Relaxed structures: Pnma NiSi(111) on Fm-3m NdSe(100)

4 cells of NiSi(111) on 9 of NdSe(100), with [1-10] along [011]; the film is strained by +4.6% and +0.5% in the plane and −1.2% along its normal. The learned potential PET-MAD placed the film on the substrate, for up to three pairs of terminations. DFT then relaxed up to 6 Å on each side of the interface, with the rest of the substrate held and the rest of the film rigid, and the same atoms of each slab alone.

The interface (36 Nd, 80 Ni, 36 Se and 80 Si atoms), relaxed in r2SCAN+rVV10:
232
Lattice="-12.6349 0 0 -4.2116 -12.6349 0 0 0 38.4" pbc="T T F"
Se -12.636 -12.627 7.471
Se -8.424 -12.627 7.471
Se -4.212 -12.627 7.471
Se -12.636 -8.416 7.471
Se -8.424 -8.416 7.471
Se -4.212 -8.416 7.471
Se -12.636 -4.204 7.471
Se -8.424 -4.204 7.471
Se -4.212 -4.204 7.471
Nd -14.742 -10.522 7.79
Nd -10.531 -10.522 7.79
Nd -6.319 -10.522 7.79
Nd -10.531 -6.31 7.79
Nd -6.319 -6.31 7.79
Nd -2.108 -6.31 7.79
Nd -10.531 -2.098 7.79
Nd -6.319 -2.098 7.79
Nd -2.108 -2.098 7.79
Nd -12.635 -12.632 10.663
Nd -8.424 -12.632 10.663
Nd -4.212 -12.632 10.663
Se -14.741 -10.526 10.703
Se -10.529 -10.526 10.703
Se -6.318 -10.526 10.703
Nd -12.635 -8.421 10.663
Nd -8.424 -8.421 10.663
Nd -4.212 -8.421 10.663
Se -10.529 -6.314 10.703
Se -6.318 -6.314 10.703
Se -2.106 -6.314 10.703
Nd -12.635 -4.209 10.663
Nd -8.424 -4.209 10.663
Nd -4.212 -4.209 10.663
Se -10.529 -2.102 10.703
Se -6.318 -2.102 10.703
Se -2.106 -2.102 10.703
Nd -10.503 -10.515 13.635
Nd -10.508 -6.288 13.646
Nd -10.524 -2.083 13.626
Nd -14.74 -10.507 13.656
Nd -6.317 -10.504 13.663
Se -12.627 -8.399 13.709
Se -8.42 -8.405 13.703
Nd -6.324 -6.302 13.651
Nd -2.104 -6.281 13.659
Se -12.618 -4.195 13.749
Se -8.421 -4.187 13.724
Nd -6.32 -2.098 13.665
Nd -2.089 -2.105 13.667
Se -12.627 -12.61 13.775
Se -4.208 -12.614 13.778
Se -4.205 -8.398 13.771
Se -4.212 -4.193 13.761
Se -4.2 0.001 13.787
Se -10.456 -10.468 16.549
Se -6.402 -6.323 16.539
Se -10.474 -2.039 16.547
Se -6.331 -10.5 16.579
Se -14.73 -10.419 16.608
Se -14.688 -6.228 16.609
Se -10.454 -6.238 16.579
Se -6.372 -2.149 16.6
Se -2.03 -2.111 16.603
Nd -12.515 -8.351 16.821
Nd -12.556 -12.563 17.245
Nd -4.215 -12.533 17.17
Nd -4.274 -0.054 17.321
Nd -4.338 -8.309 17.38
Nd -4.267 -4.217 17.504
Nd -12.508 -4.066 17.505
Nd -8.324 -4.259 17.566
Nd -8.452 -8.448 17.818
Si -4.114 -1.97 19.607
Si -12.734 -8.379 19.673
Si -6.192 -8.229 19.704
Si -10.558 -2.066 19.659
Si -10.837 -12.349 19.797
Ni -10.861 -6.855 19.763
Si -6.133 -5.034 19.837
Si -14.596 -11.425 19.869
Si -8.063 -11.232 19.863
Ni -4.465 -6.606 19.937
Si -8.652 -6.064 19.921
Ni -8.907 -0.463 19.886
Ni -2.385 -0.335 19.907
Si -4.4 -12.252 20.029
Si -2.29 -5.925 19.957
Si -12.384 -5.229 20.053
Ni -10.055 -4.248 20.119
Ni -12.232 -10.59 20.157
Ni -5.769 -10.437 20.234
Si -10.345 -9.114 20.218
Si -8.157 -2.652 20.247
Si -1.762 -2.604 20.203
Si -3.873 -8.964 20.265
Ni -3.588 -4.103 20.256
Ni -14.357 -9.418 21.033
Ni -7.972 -9.28 20.997
Ni -12.235 -3.095 20.959
Ni -5.881 -3.002 20.964
Ni -4.871 -0.436 21.175
Ni -6.932 -6.772 21.321
Ni -13.317 -6.89 21.351
Ni -11.163 -0.545 21.38
Si -10.953 -7.159 21.988
Si -4.637 -7.178 22.083
Si -8.829 -0.835 22.085
Si -2.539 -0.838 22.065
Ni -4.946 -11.954 22.245
Ni -11.221 -11.934 22.188
Ni -9.131 -5.607 22.209
Ni -2.881 -5.643 22.227
Si -8.847 -11.102 22.345
Si -15.178 -11.157 22.416
Si -12.588 -10.125 22.381
Si -6.303 -10.118 22.399
Si -13.112 -4.845 22.418
Si -6.738 -4.752 22.363
Si -10.491 -3.791 22.357
Si -4.227 -3.796 22.409
Ni -1.87 -3.055 22.529
Ni -3.942 -9.369 22.571
Ni -10.232 -9.323 22.556
Ni -8.138 -3.001 22.578
Si -8.432 -7.78 22.744
Si -12.675 -1.554 22.733
Si -6.295 -1.467 22.699
Si -14.781 -7.841 22.764
Ni -12.416 -8.105 23.521
Ni -6.128 -8.102 23.529
Ni -10.327 -1.799 23.535
Ni -4.017 -1.775 23.519
Ni -13.447 -11.898 23.778
Ni -7.141 -11.885 23.765
Ni -11.344 -5.576 23.752
Ni -5.047 -5.569 23.767
Si -11.121 -12.211 24.467
Si -4.804 -12.219 24.493
Si -9.019 -5.889 24.478
Si -2.709 -5.893 24.484
Ni -15.646 -10.67 24.679
Ni -9.329 -10.67 24.679
Ni -13.54 -4.353 24.679
Ni -7.223 -4.353 24.679
Si -10.688 -8.863 24.84
Si -4.371 -8.863 24.84
Si -8.583 -2.545 24.84
Si -2.265 -2.545 24.84
Si -13.277 -9.886 24.871
Si -6.959 -9.886 24.871
Si -11.171 -3.568 24.871
Si -4.854 -3.568 24.871
Ni -14.641 -8.081 25.034
Ni -8.324 -8.081 25.034
Ni -12.536 -1.764 25.034
Ni -6.218 -1.764 25.034
Si -12.833 -6.547 25.223
Si -6.515 -6.547 25.223
Si -10.727 -0.23 25.223
Si -4.41 -0.23 25.223
Ni -10.52 -6.849 25.923
Ni -4.203 -6.849 25.923
Ni -8.414 -0.532 25.923
Ni -2.097 -0.532 25.923
Ni -11.532 -10.636 26.204
Ni -5.215 -10.636 26.204
Ni -9.426 -4.319 26.204
Ni -3.109 -4.319 26.204
Si -15.554 -10.965 26.955
Si -9.236 -10.965 26.955
Si -13.448 -4.648 26.955
Si -7.13 -4.648 26.955
Ni -13.732 -9.42 27.126
Ni -7.415 -9.42 27.126
Ni -11.626 -3.102 27.126
Ni -5.309 -3.102 27.126
Si -11.398 -8.607 27.298
Si -5.081 -8.607 27.298
Si -15.11 -7.615 27.309
Si -8.793 -7.615 27.309
Si -9.293 -2.289 27.298
Si -2.975 -2.289 27.298
Si -13.004 -1.298 27.309
Si -6.687 -1.298 27.309
Ni -12.742 -6.804 27.507
Ni -6.424 -6.804 27.507
Ni -10.636 -0.487 27.507
Ni -4.318 -0.487 27.507
Si -13.012 -11.616 27.623
Si -6.694 -11.616 27.623
Si -10.906 -5.298 27.623
Si -4.588 -5.298 27.623
Ni -10.702 -11.95 28.459
Ni -4.384 -11.95 28.459
Ni -8.596 -5.633 28.459
Ni -2.279 -5.633 28.459
Ni -9.708 -9.389 28.579
Ni -3.39 -9.389 28.579
Ni -7.602 -3.072 28.579
Ni -1.285 -3.072 28.579
Si -13.629 -9.799 29.395
Si -7.311 -9.799 29.395
Si -11.523 -3.481 29.395
Si -5.206 -3.481 29.395
Ni -11.815 -8.253 29.542
Ni -5.497 -8.253 29.542
Ni -9.709 -1.936 29.542
Ni -3.391 -1.936 29.542
Ni -13.101 -12.006 29.814
Ni -6.783 -12.006 29.814
Si -9.566 -7.422 29.782
Si -3.249 -7.422 29.782
Ni -10.995 -5.689 29.814
Ni -4.677 -5.689 29.814
Si -7.46 -1.104 29.782
Si -1.143 -1.104 29.782
Si -13.234 -6.534 29.872
Si -6.916 -6.534 29.872
Si -11.128 -0.216 29.872
Si -4.81 -0.216 29.872
Si -11.274 -10.412 30.127
Si -4.957 -10.412 30.127
Si -9.169 -4.094 30.127
Si -2.851 -4.094 30.127
Ni -15.384 -10.752 30.472
Ni -9.067 -10.752 30.472
Ni -13.278 -4.435 30.472
Ni -6.961 -4.435 30.472
Ni -14.179 -8.284 30.86
Ni -7.861 -8.284 30.86
Ni -12.073 -1.967 30.86
Ni -5.755 -1.967 30.86

The strained slab of Pnma NiSi(111) alone (80 Ni and 80 Si atoms), relaxed in r2SCAN+rVV10:
160
Lattice="-12.6349 0 0 -4.2116 -12.6349 0 0 0 25.6" pbc="T T F"
Si -6.15 -8.295 7.21
Si -4.045 -1.978 7.211
Si -12.582 -8.423 7.253
Si -10.476 -2.105 7.253
Si -4.408 -12.154 7.43
Si -14.55 -11.368 7.403
Ni -11.009 -6.799 7.402
Ni -4.492 -6.679 7.427
Si -2.302 -5.837 7.43
Si -12.444 -5.05 7.403
Ni -8.903 -0.481 7.402
Ni -2.387 -0.362 7.427
Si -10.965 -12.477 7.52
Si -8.046 -11.271 7.508
Si -8.859 -6.16 7.52
Si -5.94 -4.954 7.508
Ni -12.203 -10.593 7.681
Ni -5.815 -10.453 7.718
Si -10.235 -9.068 7.739
Si -3.867 -8.986 7.738
Ni -10.097 -4.276 7.681
Ni -3.709 -4.135 7.718
Si -8.129 -2.751 7.739
Si -1.761 -2.668 7.737
Ni -14.342 -9.354 8.491
Ni -7.985 -9.267 8.496
Ni -12.236 -3.036 8.491
Ni -5.879 -2.95 8.496
Ni -6.99 -6.739 8.677
Ni -4.885 -0.421 8.677
Ni -13.303 -6.821 8.777
Ni -11.197 -0.504 8.777
Si -10.917 -7.119 9.586
Si -4.613 -7.136 9.586
Si -8.811 -0.801 9.586
Si -2.508 -0.818 9.586
Ni -4.92 -11.908 9.749
Ni -2.815 -5.591 9.749
Ni -11.22 -11.87 9.784
Ni -9.114 -5.552 9.784
Si -15.185 -11.131 9.906
Si -8.876 -11.101 9.913
Si -12.608 -10.09 9.881
Si -6.303 -10.099 9.903
Si -13.079 -4.813 9.906
Si -6.771 -4.783 9.913
Si -10.502 -3.772 9.881
Si -4.198 -3.781 9.903
Ni -10.242 -9.303 10.093
Ni -3.941 -9.331 10.088
Ni -8.136 -2.986 10.093
Ni -1.835 -3.014 10.087
Si -14.769 -7.799 10.236
Si -8.431 -7.754 10.232
Si -12.663 -1.482 10.236
Si -6.325 -1.437 10.232
Ni -12.439 -8.081 11.02
Ni -6.133 -8.072 11.006
Ni -10.333 -1.763 11.02
Ni -4.028 -1.755 11.006
Ni -13.467 -11.862 11.281
Ni -7.146 -11.862 11.281
Ni -11.361 -5.545 11.281
Ni -5.04 -5.544 11.281
Si -11.125 -12.19 12.018
Si -4.811 -12.193 12.004
Si -9.02 -5.872 12.018
Si -2.705 -5.875 12.004
Ni -15.652 -10.645 12.191
Ni -9.335 -10.645 12.191
Ni -13.546 -4.327 12.191
Ni -7.229 -4.327 12.191
Si -13.283 -9.86 12.383
Si -6.966 -9.86 12.383
Si -10.695 -8.837 12.352
Si -4.377 -8.837 12.352
Si -11.177 -3.543 12.383
Si -4.86 -3.543 12.383
Si -8.589 -2.52 12.352
Si -2.272 -2.52 12.352
Ni -14.648 -8.056 12.546
Ni -8.33 -8.056 12.546
Ni -12.542 -1.738 12.546
Ni -6.225 -1.738 12.546
Si -12.839 -6.521 12.735
Si -6.522 -6.521 12.735
Si -10.733 -0.204 12.735
Si -4.416 -0.204 12.735
Ni -10.526 -6.824 13.435
Ni -4.209 -6.824 13.435
Ni -8.421 -0.506 13.435
Ni -2.103 -0.506 13.435
Ni -11.538 -10.611 13.716
Ni -5.221 -10.611 13.716
Ni -9.433 -4.293 13.716
Ni -3.115 -4.293 13.716
Si -15.56 -10.94 14.467
Si -9.242 -10.94 14.467
Si -13.454 -4.622 14.467
Si -7.137 -4.622 14.467
Ni -13.739 -9.394 14.638
Ni -7.421 -9.394 14.638
Ni -11.633 -3.077 14.638
Ni -5.315 -3.077 14.638
Si -11.405 -8.581 14.81
Si -5.087 -8.581 14.81
Si -15.117 -7.59 14.821
Si -8.799 -7.59 14.821
Si -9.299 -2.263 14.81
Si -2.982 -2.263 14.81
Si -13.011 -1.272 14.821
Si -6.693 -1.272 14.821
Ni -12.748 -6.779 15.019
Ni -6.431 -6.779 15.019
Ni -10.642 -0.461 15.019
Ni -4.325 -0.461 15.019
Si -13.018 -11.59 15.135
Si -6.7 -11.59 15.135
Si -10.912 -5.273 15.135
Si -4.595 -5.273 15.135
Ni -10.708 -11.924 15.971
Ni -4.391 -11.924 15.971
Ni -8.602 -5.607 15.971
Ni -2.285 -5.607 15.971
Ni -9.714 -9.364 16.091
Ni -3.397 -9.364 16.091
Ni -7.609 -3.046 16.091
Ni -1.291 -3.046 16.091
Si -13.635 -9.773 16.907
Si -7.318 -9.773 16.907
Si -11.529 -3.456 16.907
Si -5.212 -3.456 16.907
Ni -11.821 -8.228 17.053
Ni -5.503 -8.228 17.053
Ni -9.715 -1.91 17.053
Ni -3.398 -1.91 17.053
Ni -13.107 -11.98 17.326
Ni -6.79 -11.98 17.326
Si -9.573 -7.396 17.294
Si -3.255 -7.396 17.294
Ni -11.001 -5.663 17.326
Ni -4.684 -5.663 17.326
Si -7.467 -1.079 17.294
Si -1.149 -1.079 17.294
Si -13.24 -6.508 17.384
Si -6.923 -6.508 17.384
Si -11.134 -0.19 17.384
Si -4.817 -0.19 17.384
Si -11.281 -10.386 17.639
Si -4.964 -10.386 17.639
Si -9.175 -4.069 17.639
Si -2.858 -4.069 17.639
Ni -15.391 -10.727 17.983
Ni -9.073 -10.727 17.983
Ni -13.285 -4.409 17.983
Ni -6.968 -4.409 17.983
Ni -14.185 -8.258 18.371
Ni -7.868 -8.258 18.371
Ni -12.079 -1.941 18.371
Ni -5.762 -1.941 18.371
